Relaxed surfaces of TiSi2 (Fddd)

Miller indices refer to the conventional cell with roughly a = 4.8 Å, b = 8.3 Å, c = 8.6 Å. A slab's termination, or an adsorbate's site, needn't be the most stable one. Unless it was free, the lattice is the bulk crystal's, which may come from another functional.

A (130) slab (36 Si and 18 Ti atoms), relaxed in r2SCAN:
54
Lattice="8.2632 0 0 0 8.5234 0 0 0 24.2735" pbc="T T F"
Si 6.489 5.316 7.418
Ti 1.005 5.35 7.426
Ti 5.137 7.435 7.426
Si 2.357 7.469 7.418
Si 3.765 5.327 7.486
Si 7.897 7.458 7.486
Si 0.436 1.03 8.518
Si 4.568 3.232 8.518
Ti 3.143 1.036 8.605
Si 5.806 1.105 8.555
Si 1.675 3.157 8.555
Ti 7.275 3.226 8.605
Si 2.46 5.328 9.7
Si 6.592 7.457 9.7
Ti 5.19 5.331 9.777
Si 7.907 5.345 9.781
Si 3.776 7.441 9.781
Ti 1.058 7.454 9.777
Si 4.548 1.072 10.885
Ti 7.258 1.071 10.919
Si 0.416 3.19 10.885
Ti 3.127 3.191 10.919
Si 1.731 1.068 10.973
Si 5.863 3.194 10.973
Ti 1.065 5.32 12.137
Si 6.58 5.317 12.12
Si 2.449 7.468 12.12
Ti 5.196 7.465 12.137
Si 3.812 5.317 12.154
Si 7.944 7.468 12.154
Si 0.398 1.068 13.301
Si 4.53 3.194 13.301
Ti 3.134 1.071 13.355
Si 5.845 1.072 13.388
Si 1.713 3.19 13.388
Ti 7.266 3.191 13.355
Si 2.485 5.345 14.493
Ti 5.203 5.331 14.497
Si 6.617 7.441 14.493
Ti 1.071 7.454 14.497
Si 7.932 5.328 14.573
Si 3.8 7.457 14.573
Ti 7.249 1.036 15.669
Si 4.586 1.105 15.718
Si 0.455 3.157 15.718
Ti 3.118 3.226 15.669
Si 1.693 1.03 15.756
Si 5.825 3.232 15.756
Si 6.627 5.327 16.788
Ti 1.124 5.35 16.848
Ti 5.256 7.435 16.848
Si 2.496 7.458 16.788
Si 3.904 5.316 16.855
Si 8.035 7.469 16.855

A (173) slab (40 Si and 20 Ti atoms), relaxed in r2SCAN:
60
Lattice="8.3376 0 0 -2.3036 9.4856 0 0 0 25.3191" pbc="T T F"
Si 4.861 8.264 7.395
Si 4.984 2.426 7.674
Ti 7.224 1.321 7.841
Ti 2.904 6.673 8.101
Si 5 5.175 8.315
Si 3.08 1.029 8.446
Si 2.924 9.262 8.424
Si 0.927 4.959 8.797
Ti 3.038 3.605 8.853
Ti -1.373 8.963 9.055
Si 0.736 7.437 9.209
Si 0.952 2.014 9.408
Si 7.161 3.281 9.463
Si 4.973 7.279 9.61
Ti -1.277 5.806 9.86
Ti 5.101 1.602 10.21
Si 7.202 0.212 10.278
Si 2.898 5.509 10.542
Si 5.036 4.128 10.556
Si 0.73 9.454 10.779
Ti 2.838 8.034 10.902
Ti 0.879 3.803 11.231
Si 2.991 2.415 11.325
Si 0.794 6.35 11.577
Si -1.323 7.733 11.556
Si 7.155 2.149 11.879
Ti 0.942 0.754 11.956
Ti 4.978 6.024 12.243
Si 7.092 4.634 12.354
Si 5.1 0.411 12.641
Si 4.915 8.537 12.678
Si 2.923 4.314 12.965
Ti 5.037 2.925 13.076
Si 2.86 6.799 13.44
Ti 0.735 8.194 13.363
Si 0.884 2.598 13.742
Si 3.001 1.216 13.763
Si -1.313 6.533 13.994
Ti 0.799 5.145 14.089
Ti 7.177 0.914 14.417
Si -1.357 8.979 14.54
Si 7.117 3.439 14.777
Si 4.979 4.82 14.763
Si 2.813 8.736 15.041
Ti 4.914 7.347 15.109
Ti 2.954 3.142 15.459
Si 5.042 1.669 15.709
Si 2.854 5.667 15.856
Si 0.725 6.934 15.911
Si 0.941 1.511 16.11
Ti 0.747 9.471 16.264
Si 0.75 3.989 16.522
Ti 6.977 5.343 16.467
Si -1.402 7.919 16.873
Si 4.787 9.172 16.895
Si 5.015 3.774 17.004
Ti 7.111 2.275 17.218
Ti 2.791 7.628 17.478
Si 5.031 6.522 17.645
Si 5.154 0.684 17.924
